Relaxed structures: amorphous SiO2/HfO2 with an oxide layer of 50% Ge and 50% Tb

Each slab has the added oxide between SiO2 below and HfO2 above. Learned potentials melted, quenched and relaxed it. DFT then relaxed only its middle, for up to 12 steps.

A slab (Ge4Hf24O110Si24Tb4), relaxed in r2SCAN:
166
Lattice="10.5 0 0 0 10.5 0 0 0 29" pbc="T T F"
O 6.674 5.241 5.292
O 9.338 4.465 5.433
O 5.724 2.921 5.536
O 8.583 6.984 5.522
O 5.652 0.36 5.666
O 3.814 4.537 5.747
O 0.932 2.723 5.809
O 0.122 8.522 5.764
O 7.84 9.416 5.76
Si 8.158 5.497 5.922
O 5.369 8.294 5.912
O 1.144 0.239 6.007
Si 5.435 4.437 5.991
O 3.397 1.702 6.099
O 3.029 6.829 6.128
Si 9.041 8.372 6.178
Si 5.002 1.686 6.282
Si 6.322 9.556 6.326
Si 0.051 3.935 6.387
Si 1.845 1.586 6.509
O 1.177 5.092 6.609
Si 1.333 9.261 6.611
Si 2.759 5.348 6.71
Si 4.019 7.942 6.744
O 2.973 9.179 6.653
O 8.157 5.403 7.549
O 5.596 4.886 7.553
O 5.412 1.902 7.828
O 9.838 3.473 7.781
O 8.956 8.503 7.8
O 6.14 9.698 7.944
O 1.737 1.59 8.129
O 4.577 7.365 8.181
O 0.969 8.95 8.167
O 3.217 5.222 8.293
Si 8.679 4.283 8.6
Si 4.744 5.787 8.606
Si 9.995 9.21 8.812
O 9.903 0.354 8.862
Si 6.311 2.247 9.136
O 7.448 3.324 9.058
Si 0.716 1.171 9.345
Si 5.969 10.117 9.507
O 6.993 0.864 9.632
O 9.314 5.024 9.892
O 5.465 5.6 10.018
O 4.545 0.26 10.091
O 9.752 8.455 10.191
O 0.129 2.374 10.254
O 5.307 2.753 10.296
O 1.361 0.074 10.37
O 6.407 8.961 10.533
O 1.367 4.873 10.78
Si 4.406 1.614 11.035
O 2.932 2.372 11.08
Si 10.29 5.062 11.185
Ge 2.576 4.003 11.649
Si 5.365 5.563 11.643
Si 9.674 8.049 11.744
Si 9.965 2.252 11.765
O 8.56 1.562 11.884
O 3.842 5.127 11.947
O 10.18 6.517 11.898
Si 6.565 8.355 12.027
Si 1.174 10.38 11.964
O 5.624 7.071 12.139
O 9.949 3.838 12.21
O 8.148 8.109 12.267
O 6.409 4.674 12.504
O 0.091 9.22 12.46
O 0.575 1.307 12.59
O 4.887 1.448 12.568
O 2.592 10.166 12.604
O 6.093 9.36 13.223
O 2.108 3.515 13.287
Tb 7.086 1.166 13.39
Tb 3.007 1.244 13.923
Si 6.484 4.396 14.143
O 7.198 3.017 14.428
O 10.186 7.751 14.649
O 4.902 4.34 14.657
O 8.659 0.182 14.791
Ge 1.58 4.177 14.829
Ge 5.459 9.112 14.916
O 7.076 5.647 15.031
O 4.783 7.455 15.054
O 3.872 9.95 15.11
O 1.434 0.14 15.217
O 2.369 5.739 15.243
Hf 10.255 9.622 15.196
O 6.105 0.353 15.336
O 0.019 4.73 15.278
O 2.215 2.829 15.735
Hf 4.323 5.749 15.841
Hf 0.463 6.605 16.008
O 6.906 8.54 15.975
Hf 7.561 0.009 16.599
O 1.541 8.272 16.613
Hf 7.406 6.666 16.713
Hf 2.7 9.979 16.713
O 9.303 7.073 17.101
O 9.403 9.687 17.077
O 3.98 1.252 17.434
O 8.362 1.712 17.443
O 3.487 4.57 17.508
O 5.707 5.753 17.483
Hf 2.476 2.69 17.743
O 8.44 4.704 17.736
O 3.932 8.471 17.677
O 1.575 0.855 17.763
O 0.961 5.949 18.097
Ge 7.832 3.15 18.235
O 6.243 10.315 18.345
O 7.127 7.784 18.54
O 6.163 3.086 18.742
O 0.825 3.198 18.719
Tb 2.126 7.645 18.795
Tb 10.255 0.986 18.928
Hf 9.321 8.364 18.868
Hf 4.772 4.753 18.996
O 0.654 9.139 19.005
Hf 5.013 1.193 19.099
Hf 10.123 4.824 19.07
Hf 5.342 8.495 19.08
O 3.734 2.957 19.549
O 8.919 3.032 19.64
O 4.036 6.582 19.623
O 9.224 6.508 19.731
O 3.995 10.035 19.704
O 8.724 10.052 19.696
O 5.044 1.247 21.274
O 10.296 1.255 21.279
O 5.038 4.75 21.269
O 10.289 4.764 21.275
O 5.046 8.245 21.277
O 10.297 8.269 21.286
O 2.515 1.253 21.471
O 7.765 1.254 21.474
O 2.509 4.753 21.462
O 7.761 4.759 21.469
O 2.515 8.256 21.474
O 7.767 8.258 21.481
Hf 3.625 3.004 21.751
Hf 8.875 3.008 21.755
Hf 3.629 6.502 21.752
Hf 8.879 6.508 21.765
Hf 3.631 10.004 21.757
Hf 8.883 10.008 21.769
Hf 1.042 1.257 22.863
Hf 6.291 1.251 22.862
Hf 1.041 4.756 22.859
Hf 6.287 4.752 22.857
Hf 1.047 8.258 22.869
Hf 6.292 8.251 22.865
O 4.99 3.003 23.228
O 10.241 3.015 23.229
O 4.994 6.496 23.231
O 10.248 6.512 23.239
O 4.995 10 23.235
O 10.247 10.016 23.25
O 2.185 3.007 23.281
O 7.432 3.004 23.28
O 2.191 6.502 23.28
O 7.437 6.501 23.29
O 2.19 10.008 23.286
O 7.437 10.005 23.292

A slab (Ge4Hf24O110Si24Tb4), relaxed in r2SCAN:
166
Lattice="10.5 0 0 0 10.5 0 0 0 29" pbc="T T F"
O 9.456 5.36 5.177
O 6.75 5.894 5.198
O 4.896 7.964 5.172
O 4.37 0.25 5.473
O 0.571 7.324 5.473
O 1.628 4.806 5.559
O 4.18 5.397 5.631
O 2.514 9.02 5.574
Si 5.356 6.507 5.792
O 6.089 2.103 5.939
O 3.513 2.834 5.918
Si 0.357 5.767 5.912
Si 4.083 9.208 5.897
O 0.042 10.028 5.927
Si 8.049 5.33 6.003
Si 1.043 8.726 6.133
Si 3.06 4.377 6.231
Si 4.574 1.642 6.291
O 7.927 3.803 6.512
O 8.487 1.21 6.709
Si 7.349 2.369 6.92
Si 9.803 0.37 7.131
O 8.207 6.273 7.324
O 5.62 6.753 7.374
O 0.142 5.611 7.533
O 4.476 9.098 7.478
O 1.114 8.47 7.726
O 0.369 1.413 7.835
O 4.504 1.344 7.896
O 2.906 4.525 7.855
Si 4.758 7.742 8.312
O 9.441 9.755 8.26
Si 9.351 6.058 8.438
O 6.78 2.412 8.456
O 3.315 7.041 8.478
Si 0.017 8.71 8.883
Si 5.566 1.549 9.074
Si 3.129 5.557 9.086
O 9.658 7.398 9.27
Si 0.545 1.643 9.485
O 6.126 0.162 9.629
O 9.029 4.954 9.586
O 5.442 8.129 9.721
O 0.436 3.237 9.846
O 4.498 5.074 9.809
O 2.049 1.188 9.955
O 0.932 9.048 10.128
O 4.875 2.451 10.219
O 2.056 5.711 10.29
O 9.989 0.917 10.444
Si 5.469 9.518 10.593
Si 9.894 4.134 10.682
Si 5.058 3.948 10.787
O 3.897 9.99 10.793
O 6.628 4.274 11.053
Si 2.708 0.461 11.229
O 8.993 3.217 11.719
O 0.12 5.086 11.771
Si 1.525 5.879 11.816
Ge 0.648 8.901 11.817
O 6.185 9.492 11.996
Ge 7.301 3.275 12.289
O 4.434 3.905 12.254
O 1.177 7.364 12.344
O 1.689 10.199 12.272
O 3.233 1.54 12.357
O 7.042 1.577 12.437
Tb 9.24 0.94 12.452
O 9.573 9.198 12.473
O 2.508 5.376 12.976
Si 3.705 4.471 13.572
O 6.438 6.946 13.568
Tb 5.41 0.204 13.701
O 0.802 1.828 13.763
Si 2.432 1.785 13.774
O 7.057 3.846 13.934
Tb 8.603 7.915 14.06
O 4.487 8.847 14.291
O 2.986 3.226 14.351
O 4.754 5.111 14.57
O 8.585 1.253 14.726
Si 5.777 8.035 14.655
O 3.152 0.751 14.799
Ge 6.533 5.506 14.771
O 8.318 5.895 14.84
O 6.971 9.179 14.778
O 0.42 10.037 15.286
O 5.571 1.744 15.538
O 10.209 7.436 15.548
Hf 10.403 1.464 15.652
Hf 7.453 2.679 15.698
O 5.903 6.976 15.936
O 9.41 3.317 15.963
O 2.551 7.86 16.01
Ge 0.953 8.563 16.015
O 6.731 4.579 16.426
Hf 3.792 1.579 16.555
Tb 9.57 5.484 16.607
O 1.662 2.062 16.805
O 9.759 0.996 17.579
O 4.264 0.086 17.687
O 7.257 2.153 17.737
O 1.14 6.117 17.694
Hf 6.07 6.137 17.831
O 8.052 6.768 17.796
O 1.063 8.83 17.787
O 4.055 5.534 17.86
Hf 2.84 7.332 17.9
O 4.844 7.919 18.082
O 4.496 2.712 18.213
Hf 0.685 2.293 18.61
O 10.11 4.025 18.555
Si 6.063 2.685 18.732
Hf 8.307 0.594 19.024
O 6.918 9.501 19.028
O 6.064 4.253 19.208
Hf 4.83 9.533 19.185
O 2.114 3.658 19.397
Hf 0.759 5.336 19.446
O 1.931 0.922 19.453
Hf 3.911 4.507 19.521
Hf 8.138 7.819 19.465
O 9.483 9.421 19.466
O 2.908 8.783 19.561
Hf 1.09 9.665 19.586
O 6.31 1.513 19.863
O 2.693 6.195 19.909
O 6.375 6.853 19.862
O 9.724 1.583 19.989
O 9.798 6.693 19.963
O 0.957 5.244 21.552
O 4.464 5.245 21.554
O 7.958 5.241 21.555
O 0.957 10.494 21.551
O 4.467 10.494 21.553
O 7.958 10.492 21.556
O 0.956 2.517 21.744
O 4.459 2.519 21.746
O 0.959 7.769 21.744
O 4.461 7.769 21.747
O 7.959 7.768 21.749
O 7.956 2.517 21.752
Hf 2.709 1.405 22.035
Hf 6.208 1.401 22.041
Hf 9.707 1.402 22.038
Hf 2.71 6.655 22.035
Hf 6.21 6.652 22.039
Hf 9.708 6.653 22.037
Hf 0.958 3.988 23.133
Hf 4.459 3.988 23.136
Hf 7.958 3.988 23.139
Hf 0.961 9.238 23.134
Hf 4.462 9.238 23.136
Hf 7.961 9.237 23.138
O 2.71 0.031 23.504
O 6.209 0.028 23.514
O 9.709 0.03 23.511
O 2.708 5.281 23.505
O 6.208 5.278 23.512
O 9.707 5.28 23.51
O 2.707 2.841 23.559
O 6.206 2.838 23.566
O 9.709 2.84 23.563
O 2.71 8.091 23.561
O 6.21 8.087 23.565
O 9.712 8.09 23.561

A slab (Ge4Hf24O110Si24Tb4), relaxed in r2SCAN:
166
Lattice="10.5 0 0 0 10.5 0 0 0 29" pbc="T T F"
O 3.771 7.743 5.122
O 9.585 5.311 5.226
O 9.465 2.635 5.349
O 9.933 0.17 5.4
O 1.26 6.575 5.399
O 5.697 9.625 5.403
O 1.648 9.165 5.5
O 7.476 1.032 5.763
Si 2.315 7.725 5.818
O 9.752 8.157 5.779
O 6.062 6.858 5.893
Si 5.131 8.196 5.909
Si 10.224 6.617 5.964
Si 9.016 1.282 6.117
O 4.958 1.707 6.099
Si 0.182 9.459 6.116
Si 6.038 0.501 6.226
Si 9.757 3.975 6.154
O 5.662 4.224 6.468
O 0.708 3.971 6.871
Si 4.71 3.021 7.037
O 3.136 3.356 7.065
Si 5.891 5.716 7.067
O 8.655 4.036 7.342
O 2.402 7.455 7.429
O 9.818 6.382 7.535
O 4.741 8.423 7.48
O 9.345 1.273 7.737
O 0.458 9.829 7.692
O 6.136 0.165 7.785
Si 1.774 3.389 7.936
O 4.539 5.926 7.959
O 7.151 5.95 8.056
Si 8.667 5.42 8.176
Si 3.788 7.325 8.235
O 1.317 1.88 8.367
Si 0.189 0.711 8.526
O 5.104 2.772 8.582
O 1.938 4.403 9.156
Si 6.177 10.307 9.36
O 9.127 5.232 9.765
O 3.464 7.691 9.751
O 7.269 9.224 9.828
O 4.72 9.932 9.961
O 10.386 0.496 10.087
O 6.539 1.204 10.077
Si 5.62 2.511 10.054
O 9.136 7.657 10.602
Si 3.546 9.06 10.636
O 2.214 10.006 10.618
O 6.55 3.697 10.663
Si 1.829 4.909 10.675
O 0.923 6.257 10.714
Si 9.793 6.228 10.895
O 4.302 2.46 11.04
Si 7.685 8.244 11.072
O 3.366 5.164 11.232
Si 0.912 0.169 11.296
O 6.552 7.182 11.412
O 1.184 3.755 11.575
Ge 3.912 3.75 12.146
O 3.694 8.498 12.137
O 0.256 9.504 12.245
O 1.143 1.404 12.287
Si 6.731 3.536 12.267
O 9.685 5.992 12.547
O 7.993 9.038 12.483
O 6.641 1.973 12.662
O 8.082 4.149 12.768
Tb 4.919 6.834 12.83
O 5.419 4.373 12.89
Si 1.275 2.856 13.031
O 2.862 3.213 13.386
Ge 9.341 9.684 13.354
O 8.912 0.858 13.598
Si 9.285 4.794 13.603
Tb 1.819 8.169 13.583
O 0.067 3.77 13.754
O 2.944 6.303 13.794
Si 7.369 1.298 13.962
O 2.917 10.035 14.187
O 6.601 0.001 14.49
O 10.177 8.793 14.617
O 1.261 2.07 14.745
O 4.936 7.909 14.781
O 7.354 2.543 14.98
Ge 2.544 0.962 15.149
O 8.925 4.963 15.168
Hf 4.914 9.89 15.251
O 4.181 1.376 15.44
O 1.925 8.047 15.763
Tb 3.466 6.498 15.873
Tb 0.305 3.7 16.151
Hf 7.291 3.635 16.538
O 9.446 0.136 16.586
O 1.835 0.162 16.633
Hf 0.366 9.197 16.589
O 5.816 5.101 16.775
O 1.835 5.173 16.763
O 5.052 9.892 17.176
O 9.025 3.2 17.297
O 6.917 2 17.68
O 0.748 2.335 18.045
O 0.525 7.749 18.069
Hf 8.96 1.212 18.187
O 3.967 6.846 18.227
O 3.857 1.787 18.342
O 6.941 7.112 18.297
Ge 5.609 5.974 18.352
Hf 5.699 0.67 18.611
Hf 2.078 0.846 18.578
Hf 1.561 5.904 18.599
O 0.107 10.304 18.819
O 7.654 10.272 18.945
O 10.412 5 19.011
O 5.315 4.567 19.336
O 2.47 9.62 19.52
O 2.361 4.385 19.631
Hf 7.222 8.42 19.791
O 5.385 9.557 19.837
Hf 4.036 3.186 19.873
Hf 0.426 3.281 19.864
Hf 3.914 8.228 19.877
Hf 0.438 8.66 19.875
O 9.38 2.011 20.095
O 9.134 7.822 20.235
O 5.477 1.817 20.326
O 2.072 1.928 20.328
O 2.007 7.2 20.271
O 5.587 7.123 20.387
O 0.359 3.16 21.966
O 3.865 3.159 21.96
O 7.363 3.16 21.963
O 0.364 8.411 21.976
O 3.866 8.412 21.976
O 7.367 8.414 21.977
O 0.363 0.633 22.163
O 3.864 0.632 22.163
O 7.364 0.633 22.17
O 0.365 5.885 22.164
O 3.865 5.885 22.159
O 7.364 5.888 22.165
Hf 2.114 1.749 22.446
Hf 5.613 1.748 22.448
Hf 9.113 1.751 22.452
Hf 2.115 7.002 22.457
Hf 5.614 7.003 22.456
Hf 9.115 7.003 22.458
Hf 3.864 4.412 23.545
Hf 7.362 4.412 23.548
Hf 0.363 4.414 23.55
Hf 0.363 9.667 23.559
Hf 3.863 9.666 23.56
Hf 7.364 9.665 23.563
O 2.115 3.121 23.916
O 5.612 3.118 23.917
O 9.11 3.12 23.923
O 2.114 8.373 23.93
O 5.615 8.37 23.932
O 9.117 8.373 23.933
O 2.113 0.316 23.981
O 5.61 0.314 23.984
O 9.115 0.316 23.985
O 2.115 5.561 23.978
O 5.611 5.56 23.977
O 9.113 5.561 23.978

A slab (Ge4Hf24O110Si24Tb4), relaxed in r2SCAN:
166
Lattice="10.5 0 0 0 10.5 0 0 0 29" pbc="T T F"
O 0.125 0.099 5.052
O 0.422 7.996 5.11
O 2.744 9.601 5.259
O 8.546 9.056 5.356
O 8.246 1.367 5.477
Si 1.164 9.407 5.518
O 8.871 6.288 5.62
O 7.656 3.997 5.661
Si 9.131 0.048 5.759
Si 9.46 7.758 5.84
O 4.395 0.877 6.209
O 6.388 6.367 6.196
O 4.925 8.612 6.274
Si 7.702 5.45 6.395
Si 3.871 9.848 6.444
Si 7.792 2.586 6.466
O 3.899 6.18 6.917
O 3.931 3.467 7.02
Si 5.206 7.167 6.957
O 6.352 2.299 7.12
O 1.158 9.436 7.13
Si 4.771 2.083 7.252
O 9.299 10.493 7.389
O 9.624 7.905 7.475
O 8.867 2.793 7.678
Si 3.706 4.853 7.852
Si 10.282 9.322 7.936
O 7.91 5.144 8.001
O 3.472 9.816 8.032
O 5.641 7.363 8.522
O 2.251 5.004 8.551
O 4.45 1.598 8.765
Si 8.786 3.986 8.789
O 10.309 4.458 8.81
O 5.059 4.845 8.785
Si 3.818 0.212 9.331
Si 1.133 4.682 9.636
Si 5.648 6.143 9.591
O 10.274 9.449 9.564
O 2.485 0.552 10.197
O 8.318 3.837 10.328
O 7.123 6.14 10.266
O 4.824 9.922 10.328
O 1.653 3.395 10.456
O 0.849 5.881 10.693
O 4.682 6.016 10.894
Si 9.904 9.613 11.143
Si 7.656 4.993 11.272
O 8.698 0.133 11.515
O 9.399 8.176 11.746
Si 2.134 0.424 11.783
O 3.97 3.546 11.824
Si 2.364 3.323 11.912
O 0.769 10.063 11.928
O 6.409 4.316 12.02
Si 4.891 4.865 12.05
O 2.618 7.171 12.006
Si 4.916 9.864 11.957
Si 1.477 6.064 12.179
O 6.15 0.311 12.382
O 8.604 5.706 12.386
O 1.942 1.882 12.482
O 3.441 10.303 12.518
O 5.121 8.371 12.559
Si 7.72 0.533 12.791
O 1.838 4.594 12.763
Si 9.408 7.036 12.868
O 0.397 6.601 13.244
Ge 3.882 7.317 13.216
O 8.037 1.964 13.384
O 4.572 5.697 13.393
O 7.981 9.892 13.965
O 8.973 7.527 14.384
O 3.022 7.54 14.664
O 6.518 4.657 14.93
O 6.501 7.807 14.972
Si 7.877 8.66 14.966
Tb 8.345 3.255 15.097
O 2.837 3.616 15.705
O 10.323 4.582 15.702
Ge 6.488 6.204 15.705
O 9.939 2.01 15.972
O 1.845 1.091 16.091
Hf 1.111 3.169 16.421
Tb 4.842 3.837 16.384
O 4.891 6.138 16.441
Tb 10.166 6.579 16.41
O 8.408 9.04 16.441
O 4.173 9.414 16.366
O 6.87 2.433 16.519
Tb 10.282 0.039 16.636
O 7.934 5.989 16.714
Hf 3.325 7.567 16.652
O 1.605 9.003 16.826
Ge 2.829 10.382 16.846
O 1.786 6.257 17.385
O 6.235 0.348 18.329
O 8.674 0.496 18.278
O 3.679 4.273 18.347
O 3.415 0.589 18.402
Hf 7.327 2.253 18.424
O 1.112 3.817 18.404
O 6.245 4.126 18.354
O 9.405 7.359 18.401
O 0.672 0.654 18.497
O 8.814 3.892 18.505
O 6.575 7.441 18.521
O 3.754 7.581 18.595
Hf 7.428 9.253 18.616
Ge 2.239 5.278 18.848
Hf 7.594 5.659 18.811
Hf 4.954 0.444 19.925
Hf 9.745 0.527 19.998
Hf 2.055 0.582 19.955
O 5.938 2.248 19.984
Hf 10.175 3.826 19.997
Hf 4.858 4.016 19.972
O 0.833 5.764 19.953
Hf 5.007 7.451 20.01
Hf 10.326 7.567 20.119
O 6.012 9.224 20.206
O 6.028 5.682 20.269
O 8.637 9.203 20.33
O 0.702 9.384 20.283
O 8.618 2.219 20.41
O 3.374 5.619 20.393
O 0.653 2.066 20.507
O 3.423 2.075 20.497
O 8.806 5.74 20.464
O 3.396 9.565 20.522
O 4.588 0.487 22.11
O 9.841 0.488 22.122
O 4.589 3.994 22.115
O 9.84 3.991 22.123
O 4.588 7.487 22.112
O 9.841 7.485 22.122
O 2.062 0.487 22.308
O 7.313 0.488 22.311
O 2.059 3.991 22.302
O 7.314 3.989 22.312
O 2.058 7.484 22.308
O 7.313 7.489 22.314
Hf 3.178 2.24 22.59
Hf 8.431 2.238 22.602
Hf 3.179 5.738 22.594
Hf 8.431 5.74 22.606
Hf 3.176 9.236 22.592
Hf 8.429 9.239 22.604
Hf 0.596 0.486 23.703
Hf 5.839 0.487 23.696
Hf 0.597 3.987 23.703
Hf 5.843 3.988 23.699
Hf 0.594 7.485 23.706
Hf 5.838 7.488 23.7
O 1.743 2.24 24.119
O 4.546 2.239 24.064
O 6.987 2.238 24.123
O 9.8 2.238 24.076
O 1.743 5.733 24.126
O 4.545 5.747 24.073
O 6.986 5.737 24.128
O 9.798 5.744 24.082
O 1.744 9.235 24.125
O 4.545 9.239 24.065
O 6.987 9.239 24.128
O 9.802 9.24 24.075

A slab (Ge4Hf24O110Si24Tb4), relaxed in r2SCAN:
166
Lattice="10.5 0 0 0 10.5 0 0 0 29" pbc="T T F"
O 7.008 1.477 5.182
O 7.602 4.289 5.215
O 7.91 9.407 5.268
O 3.692 1.853 5.383
O 8.846 6.849 5.441
O 3.615 4.779 5.483
O 2.352 7.379 5.558
O 5.194 10.15 5.587
O 0.074 8.82 5.791
Si 6.789 10.482 5.827
O 2.514 9.981 5.885
Si 7.038 2.917 5.952
Si 9.007 8.393 5.994
Si 3.836 0.393 6.137
Si 3.943 3.288 6.137
Si 7.943 5.652 6.088
Si 2.973 6.073 6.306
Si 1.629 8.667 6.279
O 6.534 6.389 6.4
O 5.534 3.272 6.493
O 8.116 2.613 7.118
O 1.665 5.462 7.057
O 4.109 6.675 7.312
O 2.869 3.189 7.367
O 6.96 10.434 7.448
O 8.678 5.124 7.452
O 8.649 8.45 7.592
O 3.984 0.674 7.742
O 0.127 3.354 7.671
Si 5.672 6.67 7.731
Si 1.584 4.051 7.835
O 1.655 8.47 7.905
Si 9.042 3.619 7.966
O 6.181 8.06 8.427
Si 7.398 9.168 8.368
O 5.913 5.393 8.699
Si 4.474 0.612 9.284
O 1.756 4.304 9.429
O 8.727 3.604 9.536
Si 1.45 8.166 9.477
O 6.004 1.085 9.623
O 4.384 9.549 9.736
O 2.794 7.316 9.822
O 7.594 9.514 9.92
O 0.176 7.265 9.977
O 3.604 1.687 10.147
Si 5.597 5.467 10.306
O 1.551 9.468 10.447
O 8.553 1.215 10.517
O 4.609 4.22 10.505
Si 4.012 8.152 10.47
Si 7.155 0.434 10.583
O 5.108 6.988 10.654
Si 9.144 2.672 10.796
O 0.245 2.69 10.896
Si 1.283 3.925 10.924
Si 3.944 2.909 11.175
O 6.782 5.347 11.392
Si 0.001 6.702 11.507
O 0.639 5.223 11.632
O 2.546 3.43 11.808
O 8.964 6.592 11.981
O 3.589 8.627 11.973
O 6.536 0.34 12.075
O 8.473 3.257 12.113
Ge 1.837 9.267 12.241
O 4.891 2.416 12.366
O 0.763 7.718 12.54
Si 7.561 6.079 12.599
O 0.628 10.389 12.854
Si 5.719 1.27 13.171
O 6.824 7.418 13.259
Ge 8.065 3.245 13.794
O 7.649 5.035 13.867
O 8.725 9.683 13.908
O 4.712 0.317 13.968
O 2.378 9.136 14.049
O 6.768 2.119 14.093
Tb 4.598 8.562 14.051
Hf 0.102 9.05 14.315
Ge 7.828 8.339 14.508
O 9.291 3.244 14.957
O 9.22 7.348 14.951
O 3.814 6.563 15.321
O 6.492 8.795 15.518
Tb 2.822 0.644 15.616
Tb 9.313 5.179 15.912
O 0.594 9.839 15.984
Tb 2.995 4.252 16.053
O 4.058 9.283 16.142
O 4.356 2.276 16.203
O 1.628 2.537 16.175
O 0.983 5.598 16.164
Ge 3.505 7.68 16.623
O 1.933 7.865 17.31
O 7.146 0.648 17.359
O 7.645 4.769 17.452
Hf 6.165 9.338 17.566
Hf 5.727 2.13 17.712
O 2.085 0.464 17.786
O 4.906 4.251 17.76
O 4.771 7.452 17.817
O 7.272 7.569 17.778
O 10 0.771 17.919
O 10.151 4.149 17.861
O 10.021 7.649 17.905
Hf 0.82 2.402 18.022
Hf 0.614 9.471 18.002
O 4.8 0.38 18.103
O 2.229 4.43 18.083
Hf 0.938 6.09 18.141
Hf 6.148 5.905 18.288
O 7.398 2.545 19.084
Hf 8.482 0.772 19.23
Hf 8.674 4.186 19.284
O 7.361 9.5 19.301
Hf 3.303 0.57 19.398
Hf 3.649 4.093 19.421
O 2.474 6.643 19.445
Hf 8.588 7.722 19.359
O 2.232 2.345 19.483
O 4.736 2.35 19.696
O 2.04 9.267 19.671
O 9.885 2.436 19.837
O 7.516 5.911 19.757
O 10.085 5.887 19.803
O 9.869 9.435 19.777
O 4.866 5.675 19.907
Si 3.12 8.049 19.908
O 4.438 9.09 19.86
O 3.521 0.636 21.495
O 8.77 0.619 21.494
O 3.521 4.13 21.488
O 8.77 4.12 21.489
O 3.52 7.638 21.492
O 8.77 7.622 21.493
O 0.8 0.629 21.691
O 6.05 0.627 21.688
O 0.8 4.126 21.69
O 6.049 4.127 21.684
O 0.798 7.631 21.692
O 6.049 7.63 21.686
Hf 4.934 2.377 21.974
Hf 10.186 2.376 21.976
Hf 4.938 5.878 21.97
Hf 10.188 5.876 21.975
Hf 4.933 9.379 21.977
Hf 10.184 9.379 21.979
Hf 2.27 0.632 23.082
Hf 7.519 0.622 23.079
Hf 2.275 4.129 23.077
Hf 7.522 4.122 23.074
Hf 2.272 7.632 23.079
Hf 7.521 7.622 23.077
O 8.815 2.37 23.447
O 3.571 5.882 23.443
O 8.819 5.866 23.448
O 1.125 2.381 23.506
O 3.568 2.385 23.45
O 6.373 2.375 23.501
O 1.13 5.881 23.501
O 6.377 5.875 23.498
O 1.123 9.384 23.508
O 3.566 9.383 23.452
O 6.372 9.375 23.505
O 8.815 9.367 23.453
